Relaxed structures from a DFT study of an ordered alloy with Sb on 1 of 16 Si sites in Si (Fd-3m); neutral Si15Sb cell of symmetry F-43m, in shear on (111) along [11-2]

They can include metastable forms, forms that only their symmetry keeps from distorting, and reference structures, such as a clean host or a free molecule. Many lattices were held, and may come from another functional.

The crystal with its guest (Si15Sb), relaxed in r2SCAN with the lattice free:
{"group": "F-43m", "cell": {"a": 10.991}, "sites": [["Sb", "4a", 0, 0, 0], ["Si", "4b", 0, 0, 0.5], ["Si", "16e", 0.1244, 0.1244, 0.3756], ["Si", "16e", 0.1344, 0.1344, 0.8656], ["Si", "24g", 0.0022, 0.25, 0.25]]}

The crystal with its guest (Si15Sb), relaxed in r2SCAN with its shear strain held at 1.4% and its other strains free:
{"group": "Cm", "cell": {"a": 13.405, "b": 7.782, "c": 7.821, "beta": 125.54}, "sites": [["Sb", "2a", 0.4994, 0.5, 0.999], ["Si", "2a", 0.0026, 0, 0.5024], ["Si", "2a", 0.3658, 0.5, 0.5966], ["Si", "2a", 0.366, 0.5, 0.1352], ["Si", "2a", 0.3757, 0, 0.1272], ["Si", "2a", 0.3757, 0, 0.6246], ["Si", "2a", 0.4973, 0, 0.9972], ["Si", "2a", 0.4999, 0, 0.4998], ["Si", "4b", 0.1249, 0.2514, 0.6251], ["Si", "4b", 0.1343, 0.2686, 0.1345], ["Si", "4b", 0.2498, 0.2478, 0.5016], ["Si", "4b", 0.2498, 0.2479, 0.9978]]}

The crystal with its guest (Si15Sb), relaxed in r2SCAN with its shear strain held at 3.5% and its other strains free:
{"group": "Cm", "cell": {"a": 13.329, "b": 7.795, "c": 7.897, "beta": 126.0}, "sites": [["Sb", "2a", 0.4983, 0.5, 0.9975], ["Si", "2a", 0.0031, 0, 0.5027], ["Si", "2a", 0.3663, 0.5, 0.5965], ["Si", "2a", 0.3666, 0.5, 0.1365], ["Si", "2a", 0.376, 0, 0.1278], ["Si", "2a", 0.376, 0, 0.6248], ["Si", "2a", 0.4965, 0, 0.9964], ["Si", "2a", 0.4997, 0, 0.4995], ["Si", "4b", 0.1257, 0.2516, 0.6261], ["Si", "4b", 0.1343, 0.2683, 0.1346], ["Si", "4b", 0.2493, 0.2479, 0.5006], ["Si", "4b", 0.2495, 0.248, 0.9979]]}

The crystal with its guest (Si15Sb), relaxed in r2SCAN with its shear strain held at 7% and its other strains free:
{"group": "Cm", "cell": {"a": 13.221, "b": 7.816, "c": 8.026, "beta": 126.91}, "sites": [["Sb", "2a", 0.4961, 0.5, 0.9951], ["Si", "2a", 0.004, 0, 0.5034], ["Si", "2a", 0.3672, 0.5, 0.5965], ["Si", "2a", 0.3676, 0.5, 0.1384], ["Si", "2a", 0.3765, 0, 0.625], ["Si", "2a", 0.3765, 0, 0.1289], ["Si", "2a", 0.4953, 0, 0.9951], ["Si", "2a", 0.4993, 0, 0.4991], ["Si", "4b", 0.1271, 0.2522, 0.6276], ["Si", "4b", 0.1342, 0.2677, 0.1347], ["Si", "4b", 0.2486, 0.2481, 0.4991], ["Si", "4b", 0.2489, 0.2483, 0.9979]]}

The crystal with its guest (Si15Sb), relaxed in r2SCAN with its shear strain held at 10.5% and its other strains free:
{"group": "Cm", "cell": {"a": 13.134, "b": 7.827, "c": 8.159, "beta": 127.9}, "sites": [["Sb", "2a", 0.4934, 0.5, 0.9924], ["Si", "2a", 0.005, 0, 0.5044], ["Si", "2a", 0.3683, 0.5, 0.5967], ["Si", "2a", 0.3688, 0.5, 0.1406], ["Si", "2a", 0.3773, 0, 0.6254], ["Si", "2a", 0.3773, 0, 0.1301], ["Si", "2a", 0.4939, 0, 0.9937], ["Si", "2a", 0.4988, 0, 0.4986], ["Si", "4b", 0.1287, 0.2529, 0.6293], ["Si", "4b", 0.1341, 0.2667, 0.1345], ["Si", "4b", 0.2477, 0.2482, 0.4974], ["Si", "4b", 0.248, 0.2484, 0.9979]]}

The crystal with its guest (Si15Sb), relaxed in r2SCAN with its shear strain held at 14% and its other strains free:
{"group": "Cm", "cell": {"a": 13.048, "b": 7.841, "c": 8.29, "beta": 128.89}, "sites": [["Sb", "2a", 0.0092, 0, 0.0103], ["Si", "2a", 0.0017, 0.5, 0.5019], ["Si", "2a", 0.0071, 0.5, 0.0073], ["Si", "2a", 0.1217, 0.5, 0.8689], ["Si", "2a", 0.1218, 0.5, 0.3739], ["Si", "2a", 0.1302, 0, 0.8579], ["Si", "2a", 0.1308, 0, 0.4029], ["Si", "2a", 0.4944, 0.5, 0.4949], ["Si", "4b", 0.2528, 0.2516, 0.0024], ["Si", "4b", 0.2531, 0.2519, 0.5039], ["Si", "4b", 0.3657, 0.2344, 0.8653], ["Si", "4b", 0.3699, 0.2466, 0.3693]]}

The crystal with its guest (Si15Sb), relaxed in r2SCAN with its shear strain held at 17.5% and its other strains free:
{"group": "Cm", "cell": {"a": 12.971, "b": 7.855, "c": 8.42, "beta": 129.92}, "sites": [["Sb", "2a", 0.0114, 0, 0.0124], ["Si", "2a", 0.0024, 0.5, 0.5026], ["Si", "2a", 0.008, 0.5, 0.0082], ["Si", "2a", 0.1208, 0.5, 0.8679], ["Si", "2a", 0.1209, 0.5, 0.373], ["Si", "2a", 0.1294, 0, 0.8571], ["Si", "2a", 0.13, 0, 0.4023], ["Si", "2a", 0.4944, 0.5, 0.4949], ["Si", "4b", 0.2536, 0.2517, 0.0029], ["Si", "4b", 0.254, 0.2519, 0.505], ["Si", "4b", 0.3651, 0.2351, 0.8647], ["Si", "4b", 0.3687, 0.2463, 0.3682]]}

The crystal with its guest (Si15Sb), relaxed in r2SCAN with its shear strain held at 21% and its other strains free:
{"group": "Cm", "cell": {"a": 12.888, "b": 7.881, "c": 8.542, "beta": 130.97}, "sites": [["Sb", "2a", 0.0128, 0, 0.0138], ["Si", "2a", 0.0032, 0.5, 0.5033], ["Si", "2a", 0.0085, 0.5, 0.0087], ["Si", "2a", 0.1201, 0.5, 0.8675], ["Si", "2a", 0.1202, 0.5, 0.3721], ["Si", "2a", 0.1288, 0, 0.8568], ["Si", "2a", 0.1294, 0, 0.4013], ["Si", "2a", 0.4947, 0.5, 0.4952], ["Si", "4b", 0.2544, 0.2517, 0.0037], ["Si", "4b", 0.2548, 0.252, 0.5056], ["Si", "4b", 0.3641, 0.2356, 0.8638], ["Si", "4b", 0.3679, 0.2461, 0.3674]]}

The crystal with its guest (Si15Sb), relaxed in r2SCAN with its shear strain held at 24.5% and its other strains free:
{"group": "Cm", "cell": {"a": 12.818, "b": 7.906, "c": 8.664, "beta": 132.08}, "sites": [["Sb", "2a", 0.4855, 0.5, 0.9848], ["Si", "2a", 0.0049, 0, 0.5044], ["Si", "2a", 0.3713, 0.5, 0.5994], ["Si", "2a", 0.3717, 0.5, 0.1435], ["Si", "2a", 0.3807, 0, 0.6288], ["Si", "2a", 0.3808, 0, 0.1332], ["Si", "2a", 0.4907, 0, 0.9905], ["Si", "2a", 0.4959, 0, 0.4958], ["Si", "4b", 0.1331, 0.254, 0.6334], ["Si", "4b", 0.1369, 0.264, 0.1372], ["Si", "4b", 0.2445, 0.2481, 0.4936], ["Si", "4b", 0.2448, 0.2483, 0.9956]]}

The crystal with its guest (Si15Sb), relaxed in r2SCAN with its shear strain held at 28% and its other strains free:
{"group": "Cm", "cell": {"a": 12.752, "b": 7.932, "c": 8.781, "beta": 133.24}, "sites": [["Sb", "2a", 0.483, 0.5, 0.9826], ["Si", "2a", 0.0046, 0, 0.5043], ["Si", "2a", 0.372, 0.5, 0.6], ["Si", "2a", 0.3723, 0.5, 0.1444], ["Si", "2a", 0.3818, 0, 0.6297], ["Si", "2a", 0.3819, 0, 0.1343], ["Si", "2a", 0.4894, 0, 0.9892], ["Si", "2a", 0.4952, 0, 0.495], ["Si", "4b", 0.1345, 0.254, 0.6347], ["Si", "4b", 0.1378, 0.2637, 0.138], ["Si", "4b", 0.2437, 0.248, 0.4927], ["Si", "4b", 0.2439, 0.2482, 0.9949]]}

The crystal with its guest (Si15Sb), relaxed in r2SCAN with its shear strain held at 31.5% and its other strains free:
{"group": "Cm", "cell": {"a": 12.687, "b": 7.958, "c": 8.895, "beta": 134.4}, "sites": [["Sb", "2a", 0.4798, 0.5, 0.9797], ["Si", "2a", 0.0049, 0, 0.5048], ["Si", "2a", 0.373, 0.5, 0.6002], ["Si", "2a", 0.373, 0.5, 0.1459], ["Si", "2a", 0.383, 0, 0.6306], ["Si", "2a", 0.383, 0, 0.1355], ["Si", "2a", 0.4876, 0, 0.9875], ["Si", "2a", 0.4944, 0, 0.4944], ["Si", "4b", 0.1365, 0.2543, 0.6366], ["Si", "4b", 0.1385, 0.2634, 0.1387], ["Si", "4b", 0.2428, 0.2481, 0.4914], ["Si", "4b", 0.2429, 0.2482, 0.9942]]}

The crystal with its guest (Si15Sb), relaxed in r2SCAN with its shear strain held at 35% and its other strains free:
{"group": "Cm", "cell": {"a": 12.619, "b": 7.981, "c": 8.849, "beta": 134.4}, "sites": [["Sb", "2a", 0.0002, 0, 0.0245], ["Si", "2a", 0.0001, 0.5, 0.0145], ["Si", "2a", 0.0001, 0, 0.5066], ["Si", "2a", 0.0002, 0.5, 0.4942], ["Si", "2a", 0.2261, 0.5, 0.8518], ["Si", "2a", 0.2472, 0, 0.8632], ["Si", "2a", 0.2527, 0.5, 0.3686], ["Si", "2a", 0.2739, 0, 0.3998], ["Si", "4b", 0.248, 0.2483, 0.0063], ["Si", "4b", 0.2521, 0.2517, 0.5105], ["Si", "4b", 0.4999, 0.237, 0.8609], ["Si", "4b", 0.4999, 0.2549, 0.3608]]}

The crystal with its guest (Si15Sb), relaxed in r2SCAN with its shear strain held at 38.5% and its other strains free:
{"group": "Cm", "cell": {"a": 12.524, "b": 7.997, "c": 8.632, "beta": 133.17}, "sites": [["Sb", "2a", 0.0005, 0, 0.0297], ["Si", "2a", 0.0003, 0, 0.5079], ["Si", "2a", 0.0003, 0.5, 0.0177], ["Si", "2a", 0.0005, 0.5, 0.4924], ["Si", "2a", 0.2244, 0.5, 0.8483], ["Si", "2a", 0.2464, 0, 0.8615], ["Si", "2a", 0.2532, 0.5, 0.3683], ["Si", "2a", 0.2753, 0, 0.3995], ["Si", "4b", 0.2471, 0.2487, 0.0068], ["Si", "4b", 0.2531, 0.2514, 0.513], ["Si", "4b", 0.4996, 0.2372, 0.8603], ["Si", "4b", 0.4997, 0.2558, 0.3573]]}

The crystal with its guest (Si15Sb), relaxed in r2SCAN with its shear strain held at 42% and its other strains free:
{"group": "Cm", "cell": {"a": 12.423, "b": 8.018, "c": 8.408, "beta": 131.91}, "sites": [["Sb", "2a", 0.0009, 0, 0.0345], ["Si", "2a", 0.0004, 0, 0.5101], ["Si", "2a", 0.0005, 0.5, 0.0215], ["Si", "2a", 0.0008, 0.5, 0.4898], ["Si", "2a", 0.2229, 0.5, 0.8442], ["Si", "2a", 0.2459, 0, 0.8606], ["Si", "2a", 0.2535, 0.5, 0.3684], ["Si", "2a", 0.2765, 0, 0.398], ["Si", "4b", 0.2465, 0.2495, 0.0077], ["Si", "4b", 0.2539, 0.2506, 0.5156], ["Si", "4b", 0.4994, 0.2369, 0.8596], ["Si", "4b", 0.4995, 0.2572, 0.3534]]}

The crystal with its guest (Si15Sb), relaxed in r2SCAN with its shear strain held at 49% and its other strains free:
{"group": "Cm", "cell": {"a": 12.188, "b": 8.092, "c": 7.938, "beta": 129.19}, "sites": [["Sb", "2a", 0.0018, 0, 0.0394], ["Si", "2a", 0.0006, 0.5, 0.486], ["Si", "2a", 0.0015, 0.5, 0.0275], ["Si", "2a", 0.0018, 0, 0.5212], ["Si", "2a", 0.2212, 0.5, 0.836], ["Si", "2a", 0.2475, 0, 0.8617], ["Si", "2a", 0.2517, 0.5, 0.3668], ["Si", "2a", 0.2756, 0, 0.3913], ["Si", "4b", 0.2469, 0.2515, 0.0114], ["Si", "4b", 0.2546, 0.2488, 0.5208], ["Si", "4b", 0.4984, 0.2606, 0.3487], ["Si", "4b", 0.4992, 0.2352, 0.8542]]}

The crystal with its guest (Si15Sb), relaxed in r2SCAN with its shear strain held at 47.25% and its other strains free:
{"group": "Cm", "cell": {"a": 12.243, "b": 8.071, "c": 8.058, "beta": 129.85}, "sites": [["Sb", "2a", 0.0017, 0, 0.0385], ["Si", "2a", 0.0006, 0.5, 0.487], ["Si", "2a", 0.0014, 0, 0.518], ["Si", "2a", 0.0015, 0.5, 0.026], ["Si", "2a", 0.2214, 0.5, 0.8381], ["Si", "2a", 0.2471, 0, 0.8613], ["Si", "2a", 0.2522, 0.5, 0.3675], ["Si", "2a", 0.276, 0, 0.3935], ["Si", "4b", 0.2468, 0.2509, 0.01], ["Si", "4b", 0.2544, 0.2492, 0.5194], ["Si", "4b", 0.4985, 0.2597, 0.3497], ["Si", "4b", 0.4993, 0.2359, 0.8559]]}

The crystal with its guest (Si15Sb), relaxed in r2SCAN with its shear strain held at 44.2% and its other strains free:
{"group": "Cm", "cell": {"a": 12.357, "b": 8.03, "c": 8.269, "beta": 131.08}, "sites": [["Sb", "2a", 0.0013, 0, 0.0362], ["Si", "2a", 0.0007, 0.5, 0.023], ["Si", "2a", 0.0008, 0.5, 0.4894], ["Si", "2a", 0.0009, 0, 0.5133], ["Si", "2a", 0.2225, 0.5, 0.842], ["Si", "2a", 0.2462, 0, 0.8606], ["Si", "2a", 0.2529, 0.5, 0.3675], ["Si", "2a", 0.2764, 0, 0.3966], ["Si", "4b", 0.2467, 0.25, 0.0088], ["Si", "4b", 0.254, 0.2503, 0.517], ["Si", "4b", 0.499, 0.258, 0.352], ["Si", "4b", 0.4994, 0.2367, 0.858]]}

The crystal with its guest (Si15Sb), relaxed in r2SCAN with its shear strain held at 45.5% and its other strains free:
{"group": "Cm", "cell": {"a": 12.313, "b": 8.041, "c": 8.184, "beta": 130.56}, "sites": [["Sb", "2a", 0.0016, 0, 0.0375], ["Si", "2a", 0.0006, 0.5, 0.4886], ["Si", "2a", 0.0011, 0.5, 0.0239], ["Si", "2a", 0.0011, 0, 0.5153], ["Si", "2a", 0.2221, 0.5, 0.8403], ["Si", "2a", 0.2466, 0, 0.8607], ["Si", "2a", 0.2525, 0.5, 0.367], ["Si", "2a", 0.2761, 0, 0.3957], ["Si", "4b", 0.2468, 0.2503, 0.0093], ["Si", "4b", 0.2542, 0.2501, 0.518], ["Si", "4b", 0.4988, 0.2586, 0.3511], ["Si", "4b", 0.4994, 0.2366, 0.857]]}

The crystal with its guest (Si15Sb), relaxed in PBEsol with the lattice free:
{"group": "F-43m", "cell": {"a": 10.977}, "sites": [["Sb", "4a", 0, 0, 0], ["Si", "4b", 0, 0, 0.5], ["Si", "16e", 0.1243, 0.1243, 0.6243], ["Si", "16e", 0.1346, 0.1346, 0.1346], ["Si", "24g", 0.0027, 0.25, 0.75]]}

The crystal with its guest (Si15Sb), relaxed in PBEsol with its shear strain held at 1.4% and its other strains free:
{"group": "Cm", "cell": {"a": 13.386, "b": 7.775, "c": 7.81, "beta": 125.55}, "sites": [["Sb", "2a", 0.0005, 0, 0.0008], ["Si", "2a", 0.0001, 0.5, 0.5002], ["Si", "2a", 0.0032, 0.5, 0.0032], ["Si", "2a", 0.1242, 0.5, 0.3755], ["Si", "2a", 0.1242, 0.5, 0.8726], ["Si", "2a", 0.1343, 0, 0.8647], ["Si", "2a", 0.1344, 0, 0.404], ["Si", "2a", 0.497, 0.5, 0.4972], ["Si", "4b", 0.2502, 0.2525, 0.0026], ["Si", "4b", 0.2502, 0.2526, 0.498], ["Si", "4b", 0.3654, 0.2309, 0.8653], ["Si", "4b", 0.3752, 0.2485, 0.375]]}

The crystal with its guest (Si15Sb), relaxed in PBEsol with its shear strain held at 3.5% and its other strains free:
{"group": "Cm", "cell": {"a": 13.312, "b": 7.785, "c": 7.887, "beta": 126.0}, "sites": [["Sb", "2a", 0.0018, 0, 0.0025], ["Si", "2a", 0.0003, 0.5, 0.5006], ["Si", "2a", 0.004, 0.5, 0.0041], ["Si", "2a", 0.1239, 0.5, 0.3752], ["Si", "2a", 0.1239, 0.5, 0.8719], ["Si", "2a", 0.1337, 0, 0.8634], ["Si", "2a", 0.134, 0, 0.4042], ["Si", "2a", 0.4964, 0.5, 0.4969], ["Si", "4b", 0.2505, 0.2523, 0.0026], ["Si", "4b", 0.2507, 0.2526, 0.499], ["Si", "4b", 0.3654, 0.2312, 0.8651], ["Si", "4b", 0.3744, 0.2482, 0.3739]]}

The crystal with its guest (Si15Sb), relaxed in PBEsol with its shear strain held at 7% and its other strains free:
{"group": "Cm", "cell": {"a": 13.203, "b": 7.805, "c": 8.015, "beta": 126.91}, "sites": [["Sb", "2a", 0.4957, 0.5, 0.9946], ["Si", "2a", 0.0048, 0, 0.5042], ["Si", "2a", 0.3668, 0.5, 0.5954], ["Si", "2a", 0.3673, 0.5, 0.1388], ["Si", "2a", 0.3767, 0, 0.1292], ["Si", "2a", 0.3767, 0, 0.6252], ["Si", "2a", 0.4948, 0, 0.9945], ["Si", "2a", 0.4992, 0, 0.4989], ["Si", "4b", 0.1273, 0.2526, 0.6279], ["Si", "4b", 0.1344, 0.2679, 0.1348], ["Si", "4b", 0.2485, 0.2476, 0.4992], ["Si", "4b", 0.2488, 0.2479, 0.9976]]}

The crystal with its guest (Si15Sb), relaxed in PBEsol with its shear strain held at 10.5% and its other strains free:
{"group": "Cm", "cell": {"a": 13.117, "b": 7.816, "c": 8.148, "beta": 127.92}, "sites": [["Sb", "2a", 0.4926, 0.5, 0.9917], ["Si", "2a", 0.0061, 0, 0.5055], ["Si", "2a", 0.3679, 0.5, 0.5953], ["Si", "2a", 0.3685, 0.5, 0.1411], ["Si", "2a", 0.3776, 0, 0.6256], ["Si", "2a", 0.3776, 0, 0.1305], ["Si", "2a", 0.4933, 0, 0.9931], ["Si", "2a", 0.4986, 0, 0.4984], ["Si", "4b", 0.1292, 0.2534, 0.6298], ["Si", "4b", 0.1342, 0.2668, 0.1345], ["Si", "4b", 0.2476, 0.2477, 0.4973], ["Si", "4b", 0.2479, 0.248, 0.9977]]}

The crystal with its guest (Si15Sb), relaxed in PBEsol with its shear strain held at 14% and its other strains free:
{"group": "Cm", "cell": {"a": 13.03, "b": 7.829, "c": 8.277, "beta": 128.92}, "sites": [["Sb", "2a", 0.0108, 0, 0.0118], ["Si", "2a", 0.0019, 0.5, 0.5021], ["Si", "2a", 0.0078, 0.5, 0.008], ["Si", "2a", 0.1213, 0.5, 0.8684], ["Si", "2a", 0.1214, 0.5, 0.3735], ["Si", "2a", 0.1305, 0, 0.8569], ["Si", "2a", 0.1312, 0, 0.4048], ["Si", "2a", 0.4927, 0.5, 0.4933], ["Si", "4b", 0.2529, 0.252, 0.0024], ["Si", "4b", 0.2534, 0.2523, 0.5043], ["Si", "4b", 0.3659, 0.2345, 0.8656], ["Si", "4b", 0.369, 0.2459, 0.3684]]}

The crystal with its guest (Si15Sb), relaxed in PBEsol with its shear strain held at 17.5% and its other strains free:
{"group": "Cm", "cell": {"a": 12.949, "b": 7.843, "c": 8.404, "beta": 129.96}, "sites": [["Sb", "2a", 0.486, 0.5, 0.985], ["Si", "2a", 0.0078, 0, 0.5073], ["Si", "2a", 0.3694, 0.5, 0.5953], ["Si", "2a", 0.3701, 0.5, 0.1442], ["Si", "2a", 0.3797, 0, 0.6276], ["Si", "2a", 0.3799, 0, 0.1328], ["Si", "2a", 0.4915, 0, 0.9912], ["Si", "2a", 0.4976, 0, 0.4974], ["Si", "4b", 0.1327, 0.2546, 0.6333], ["Si", "4b", 0.1345, 0.2643, 0.1348], ["Si", "4b", 0.2457, 0.2474, 0.4944], ["Si", "4b", 0.2462, 0.2477, 0.9972]]}

The crystal with its guest (Si15Sb), relaxed in PBEsol with its shear strain held at 21% and its other strains free:
{"group": "Cm", "cell": {"a": 12.865, "b": 7.864, "c": 8.524, "beta": 131.02}, "sites": [["Sb", "2a", 0.4836, 0.5, 0.9827], ["Si", "2a", 0.0076, 0, 0.5071], ["Si", "2a", 0.3698, 0.5, 0.5957], ["Si", "2a", 0.3706, 0.5, 0.1446], ["Si", "2a", 0.3809, 0, 0.6289], ["Si", "2a", 0.3811, 0, 0.1337], ["Si", "2a", 0.491, 0, 0.9907], ["Si", "2a", 0.4968, 0, 0.4967], ["Si", "4b", 0.1339, 0.2547, 0.6345], ["Si", "4b", 0.1354, 0.2634, 0.1357], ["Si", "4b", 0.2447, 0.2472, 0.4934], ["Si", "4b", 0.2453, 0.2475, 0.9963]]}

The crystal with its guest (Si15Sb), relaxed in PBEsol with its shear strain held at 24.5% and its other strains free:
{"group": "Cm", "cell": {"a": 12.786, "b": 7.885, "c": 8.641, "beta": 132.13}, "sites": [["Sb", "2a", 0.4816, 0.5, 0.9808], ["Si", "2a", 0.0068, 0, 0.5064], ["Si", "2a", 0.3704, 0.5, 0.5966], ["Si", "2a", 0.371, 0.5, 0.1448], ["Si", "2a", 0.3822, 0, 0.6302], ["Si", "2a", 0.3824, 0, 0.1349], ["Si", "2a", 0.4899, 0, 0.9896], ["Si", "2a", 0.4958, 0, 0.4957], ["Si", "4b", 0.1351, 0.2547, 0.6356], ["Si", "4b", 0.1368, 0.2632, 0.1371], ["Si", "4b", 0.2438, 0.2471, 0.4926], ["Si", "4b", 0.2443, 0.2473, 0.9953]]}

The crystal with its guest (Si15Sb), relaxed in PBEsol with its shear strain held at 28% and its other strains free:
{"group": "Cm", "cell": {"a": 12.709, "b": 7.906, "c": 8.753, "beta": 133.26}, "sites": [["Sb", "2a", 0.4772, 0.5, 0.9767], ["Si", "2a", 0.0083, 0, 0.508], ["Si", "2a", 0.3714, 0.5, 0.5963], ["Si", "2a", 0.3718, 0.5, 0.1469], ["Si", "2a", 0.3834, 0, 0.6309], ["Si", "2a", 0.3836, 0, 0.1364], ["Si", "2a", 0.4877, 0, 0.9875], ["Si", "2a", 0.4956, 0, 0.4955], ["Si", "4b", 0.1368, 0.2625, 0.137], ["Si", "4b", 0.138, 0.2552, 0.6383], ["Si", "4b", 0.2427, 0.2471, 0.4909], ["Si", "4b", 0.2431, 0.2472, 0.9948]]}

The crystal with its guest (Si15Sb), relaxed in PBEsol with its shear strain held at 35% and its other strains free:
{"group": "Cm", "cell": {"a": 12.568, "b": 7.931, "c": 8.807, "beta": 134.39}, "sites": [["Sb", "2a", 0.0002, 0, 0.0325], ["Si", "2a", 0.0001, 0, 0.5063], ["Si", "2a", 0.0001, 0.5, 0.0198], ["Si", "2a", 0.0001, 0.5, 0.487], ["Si", "2a", 0.222, 0.5, 0.8467], ["Si", "2a", 0.246, 0, 0.8604], ["Si", "2a", 0.2539, 0.5, 0.3683], ["Si", "2a", 0.278, 0, 0.4028], ["Si", "4b", 0.2464, 0.248, 0.0064], ["Si", "4b", 0.2537, 0.2521, 0.5138], ["Si", "4b", 0.4999, 0.2374, 0.8633], ["Si", "4b", 0.4999, 0.2571, 0.3546]]}

The crystal with its guest (Si15Sb), relaxed in PBEsol with its shear strain held at 31.5% and its other strains free:
{"group": "Cm", "cell": {"a": 12.641, "b": 7.925, "c": 8.865, "beta": 134.43}, "sites": [["Sb", "2a", 0.4722, 0.5, 0.9721], ["Si", "2a", 0.0109, 0, 0.5107], ["Si", "2a", 0.373, 0.5, 0.1498], ["Si", "2a", 0.3733, 0.5, 0.5966], ["Si", "2a", 0.3842, 0, 0.6309], ["Si", "2a", 0.385, 0, 0.1383], ["Si", "2a", 0.4841, 0, 0.9838], ["Si", "2a", 0.495, 0, 0.495], ["Si", "4b", 0.1363, 0.2624, 0.1363], ["Si", "4b", 0.1416, 0.2562, 0.6418], ["Si", "4b", 0.2415, 0.2477, 0.4887], ["Si", "4b", 0.2418, 0.2474, 0.9946]]}

The crystal with its guest (Si15Sb), relaxed in RPBE with the lattice free:
{"group": "F-43m", "cell": {"a": 11.112}, "sites": [["Sb", "4a", 0, 0, 0], ["Si", "4b", 0, 0, 0.5], ["Si", "16e", 0.1244, 0.1244, 0.6244], ["Si", "16e", 0.1348, 0.1348, 0.1348], ["Si", "24g", 0.0022, 0.25, 0.75]]}

The crystal with its guest (Si15Sb), relaxed in RPBE with its shear strain held at 1.4% and its other strains free:
{"group": "Cm", "cell": {"a": 13.55, "b": 7.868, "c": 7.906, "beta": 125.53}, "sites": [["Sb", "2a", 0.4995, 0.5, 0.9991], ["Si", "2a", 0.0025, 0, 0.5023], ["Si", "2a", 0.3654, 0.5, 0.5955], ["Si", "2a", 0.3656, 0.5, 0.1355], ["Si", "2a", 0.3757, 0, 0.1272], ["Si", "2a", 0.3757, 0, 0.6246], ["Si", "2a", 0.4973, 0, 0.9972], ["Si", "2a", 0.4999, 0, 0.4998], ["Si", "4b", 0.1249, 0.2513, 0.6251], ["Si", "4b", 0.1348, 0.2695, 0.1349], ["Si", "4b", 0.2498, 0.2478, 0.5016], ["Si", "4b", 0.2498, 0.2479, 0.9978]]}

The crystal with its guest (Si15Sb), relaxed in RPBE with its shear strain held at 3.5% and its other strains free:
{"group": "Cm", "cell": {"a": 13.472, "b": 7.882, "c": 7.982, "beta": 125.99}, "sites": [["Sb", "2a", 0.0016, 0, 0.0023], ["Si", "2a", 0.0003, 0.5, 0.5005], ["Si", "2a", 0.0034, 0.5, 0.0035], ["Si", "2a", 0.1241, 0.5, 0.3752], ["Si", "2a", 0.1241, 0.5, 0.8722], ["Si", "2a", 0.1339, 0, 0.8633], ["Si", "2a", 0.1342, 0, 0.4047], ["Si", "2a", 0.497, 0.5, 0.4975], ["Si", "4b", 0.2505, 0.2519, 0.0021], ["Si", "4b", 0.2506, 0.2521, 0.4994], ["Si", "4b", 0.3653, 0.2308, 0.8649], ["Si", "4b", 0.3744, 0.2484, 0.374]]}

The crystal with its guest (Si15Sb), relaxed in RPBE with its shear strain held at 7% and its other strains free:
{"group": "Cm", "cell": {"a": 13.365, "b": 7.901, "c": 8.114, "beta": 126.9}, "sites": [["Sb", "2a", 0.0038, 0, 0.0048], ["Si", "2a", 0.0007, 0.5, 0.5009], ["Si", "2a", 0.0046, 0.5, 0.0048], ["Si", "2a", 0.1235, 0.5, 0.8711], ["Si", "2a", 0.1235, 0.5, 0.3748], ["Si", "2a", 0.1329, 0, 0.8614], ["Si", "2a", 0.1334, 0, 0.4047], ["Si", "2a", 0.4961, 0.5, 0.4967], ["Si", "4b", 0.2511, 0.2518, 0.0021], ["Si", "4b", 0.2514, 0.252, 0.5009], ["Si", "4b", 0.3653, 0.2316, 0.8648], ["Si", "4b", 0.373, 0.2479, 0.3725]]}

The crystal with its guest (Si15Sb), relaxed in RPBE with its shear strain held at 10.5% and its other strains free:
{"group": "Cm", "cell": {"a": 13.276, "b": 7.912, "c": 8.249, "beta": 127.87}, "sites": [["Sb", "2a", 0.4935, 0.5, 0.9925], ["Si", "2a", 0.0047, 0, 0.5041], ["Si", "2a", 0.3677, 0.5, 0.5956], ["Si", "2a", 0.3683, 0.5, 0.1405], ["Si", "2a", 0.3774, 0, 0.6256], ["Si", "2a", 0.3774, 0, 0.1301], ["Si", "2a", 0.4942, 0, 0.9939], ["Si", "2a", 0.4988, 0, 0.4986], ["Si", "4b", 0.1286, 0.2528, 0.6291], ["Si", "4b", 0.1346, 0.2673, 0.1351], ["Si", "4b", 0.2477, 0.248, 0.4975], ["Si", "4b", 0.2481, 0.2483, 0.9978]]}

The crystal with its guest (Si15Sb), relaxed in RPBE with its shear strain held at 14% and its other strains free:
{"group": "Cm", "cell": {"a": 13.189, "b": 7.925, "c": 8.38, "beta": 128.87}, "sites": [["Sb", "2a", 0.4907, 0.5, 0.9898], ["Si", "2a", 0.0053, 0, 0.5047], ["Si", "2a", 0.3686, 0.5, 0.596], ["Si", "2a", 0.3691, 0.5, 0.1419], ["Si", "2a", 0.3784, 0, 0.6264], ["Si", "2a", 0.3785, 0, 0.1312], ["Si", "2a", 0.4932, 0, 0.993], ["Si", "2a", 0.4983, 0, 0.4981], ["Si", "4b", 0.13, 0.2533, 0.6305], ["Si", "4b", 0.1348, 0.2661, 0.1351], ["Si", "4b", 0.2469, 0.2479, 0.4962], ["Si", "4b", 0.2473, 0.2482, 0.9975]]}

The crystal with its guest (Si15Sb), relaxed in RPBE with its shear strain held at 17.5% and its other strains free:
{"group": "Cm", "cell": {"a": 13.107, "b": 7.941, "c": 8.509, "beta": 129.91}, "sites": [["Sb", "2a", 0.4883, 0.5, 0.9874], ["Si", "2a", 0.0055, 0, 0.505], ["Si", "2a", 0.3693, 0.5, 0.5964], ["Si", "2a", 0.3699, 0.5, 0.1428], ["Si", "2a", 0.3793, 0, 0.6273], ["Si", "2a", 0.3795, 0, 0.1322], ["Si", "2a", 0.4924, 0, 0.9921], ["Si", "2a", 0.4978, 0, 0.4976], ["Si", "4b", 0.1313, 0.2536, 0.6318], ["Si", "4b", 0.1353, 0.2651, 0.1356], ["Si", "4b", 0.246, 0.2478, 0.4951], ["Si", "4b", 0.2464, 0.248, 0.997]]}
